Relaxed structures: monolayer Bi2Se3 on Mg(0001)

The learned potential PET-MAD placed the sheet on the contact. DFT then relaxed the sheet and the contact's outer planes.

The sheet on a slab of the contact (Bi14Mg48Se21), relaxed in r2SCAN+rVV10:
83
Lattice="-2.0647 10.7287 0 -8.2589 -7.1525 0 0 0 31.5723" pbc="T T F"
Mg -5.506 -4.768 7.042
Mg -7.571 -2.384 7.042
Mg -4.474 -1.788 7.042
Mg -1.376 -1.192 7.042
Mg -6.538 0.596 7.042
Mg -3.441 1.192 7.042
Mg -0.344 1.788 7.042
Mg -8.603 2.98 7.042
Mg -5.506 3.576 7.042
Mg -2.409 4.172 7.042
Mg -4.474 6.556 7.042
Mg -1.376 7.152 7.042
Mg -7.227 -4.172 9.652
Mg -4.13 -3.576 9.652
Mg -6.194 -1.192 9.652
Mg -3.097 -0.596 9.652
Mg 0 0 9.652
Mg -8.259 1.192 9.652
Mg -5.162 1.788 9.652
Mg -2.065 2.384 9.652
Mg -7.227 4.172 9.652
Mg -4.13 4.768 9.652
Mg -1.032 5.364 9.652
Mg -3.097 7.748 9.652
Mg -5.506 -4.768 12.245
Mg -7.571 -2.384 12.245
Mg -4.474 -1.788 12.245
Mg -1.376 -1.192 12.245
Mg -6.538 0.596 12.245
Mg -3.441 1.192 12.245
Mg -0.344 1.788 12.245
Mg -8.603 2.98 12.245
Mg -5.506 3.576 12.245
Mg -2.409 4.172 12.245
Mg -4.474 6.556 12.245
Mg -1.376 7.152 12.245
Mg -3.325 7.827 14.623
Mg -9.196 -1.999 14.709
Mg -4.116 4.817 14.723
Mg -7.144 -4.227 14.771
Mg -4.147 -3.579 14.806
Mg -6.144 -1.197 14.827
Mg -3.147 -0.569 14.755
Mg -8.073 1.302 14.772
Mg -10.298 3.559 14.847
Mg -7.205 4.207 14.82
Mg -5.107 1.831 14.997
Mg -2.006 2.342 15.322
Se -1.492 7.143 16.153
Se -4.004 3.376 16.935
Se -1.739 0.011 16.961
Se -8.151 -3.51 17.056
Se -6.02 0.048 17.221
Se -8.127 3.611 17.281
Se -6.084 7.2 17.488
Bi -2.053 5.989 18.608
Bi -8.13 -5.775 18.921
Bi -6.136 -2.299 18.943
Bi -6.056 4.717 18.976
Bi -8.215 1.027 19.144
Bi -3.842 1.267 19.054
Bi -3.927 8.329 19.053
Se -5.997 -4.737 20.717
Se -10.117 2.533 20.833
Se -1.901 2.537 20.777
Se -4.121 -1.039 20.949
Se -5.914 2.443 20.924
Se -4.073 6.159 20.982
Se -7.975 -1.004 21.13
Bi -1.93 0.189 22.781
Bi -3.962 -3.432 22.894
Bi -6.024 0.107 22.937
Bi -8.049 3.663 22.861
Bi -3.94 3.674 22.861
Bi -1.906 7.322 22.919
Bi -8.075 -3.455 22.96
Se -8.075 -5.873 24.376
Se -5.995 4.878 24.411
Se -1.855 4.916 24.429
Se -4.026 8.518 24.409
Se -6.106 -2.271 24.514
Se -8.16 1.394 24.482
Se -3.775 1.409 24.468

The sheet on a slab of the contact (Bi14Mg60Se21), relaxed in r2SCAN+rVV10:
95
Lattice="-2.0647 10.7287 0 -8.2589 -7.1525 0 0 0 34.1636" pbc="T T F"
Mg -7.227 -4.172 6.975
Mg -4.13 -3.576 6.975
Mg -6.194 -1.192 6.975
Mg -3.097 -0.596 6.975
Mg 0 0 6.975
Mg -8.259 1.192 6.975
Mg -5.162 1.788 6.975
Mg -2.065 2.384 6.975
Mg -7.227 4.172 6.975
Mg -4.13 4.768 6.975
Mg -1.032 5.364 6.975
Mg -3.097 7.748 6.975
Mg -5.506 -4.768 9.613
Mg -7.571 -2.384 9.613
Mg -4.474 -1.788 9.613
Mg -1.376 -1.192 9.613
Mg -6.538 0.596 9.613
Mg -3.441 1.192 9.613
Mg -0.344 1.788 9.613
Mg -8.603 2.98 9.613
Mg -5.506 3.576 9.613
Mg -2.409 4.172 9.613
Mg -4.474 6.556 9.613
Mg -1.376 7.152 9.613
Mg -7.227 -4.172 12.216
Mg -4.13 -3.576 12.216
Mg -6.194 -1.192 12.216
Mg -3.097 -0.596 12.216
Mg 0 0 12.216
Mg -8.259 1.192 12.216
Mg -5.162 1.788 12.216
Mg -2.065 2.384 12.216
Mg -7.227 4.172 12.216
Mg -4.13 4.768 12.216
Mg -1.032 5.364 12.216
Mg -3.097 7.748 12.216
Mg -5.506 -4.768 14.808
Mg -7.571 -2.384 14.808
Mg -4.474 -1.788 14.808
Mg -1.376 -1.192 14.808
Mg -6.538 0.596 14.808
Mg -3.441 1.192 14.808
Mg -0.344 1.788 14.808
Mg -8.603 2.98 14.808
Mg -5.506 3.576 14.808
Mg -2.409 4.172 14.808
Mg -4.474 6.556 14.808
Mg -1.376 7.152 14.808
Mg -3.336 7.821 17.21
Mg -9.195 -2.009 17.306
Mg -8.069 1.315 17.348
Mg -4.127 4.809 17.324
Mg -7.142 -4.222 17.38
Mg -4.149 -3.585 17.424
Mg -3.144 -0.568 17.355
Mg -10.306 3.566 17.438
Mg -6.135 -1.19 17.451
Mg -7.214 4.2 17.45
Mg -5.12 1.825 17.617
Mg -1.982 2.357 18.069
Se -1.485 7.154 18.732
Se -4.026 3.369 19.548
Se -1.733 0.009 19.578
Se -8.153 -3.528 19.684
Se -6.038 0.032 19.889
Se -8.113 3.61 19.954
Se -6.089 7.207 20.128
Bi -2.058 6.02 21.201
Bi -8.128 -5.79 21.559
Bi -6.148 -2.303 21.593
Bi -6.051 4.725 21.623
Bi -3.862 1.259 21.695
Bi -3.942 8.342 21.679
Bi -8.206 1.04 21.77
Se -5.998 -4.757 23.359
Se -1.912 2.528 23.409
Se -1.861 9.675 23.485
Se -4.146 -1.047 23.576
Se -5.913 2.441 23.566
Se -4.053 6.161 23.606
Se -8 -1.011 23.762
Bi -1.937 0.184 25.409
Bi -8.062 3.656 25.506
Bi -3.946 3.673 25.493
Bi -6.026 7.284 25.53
Bi -8.086 -3.457 25.594
Bi -6.035 0.098 25.566
Bi -1.911 7.321 25.559
Se -8.093 -5.883 27.012
Se -4.037 8.515 27.046
Se -6.105 -2.289 27.142
Se -8.161 1.383 27.126
Se -3.793 1.402 27.092
Se -6 4.876 27.051
Se -1.855 4.906 27.07
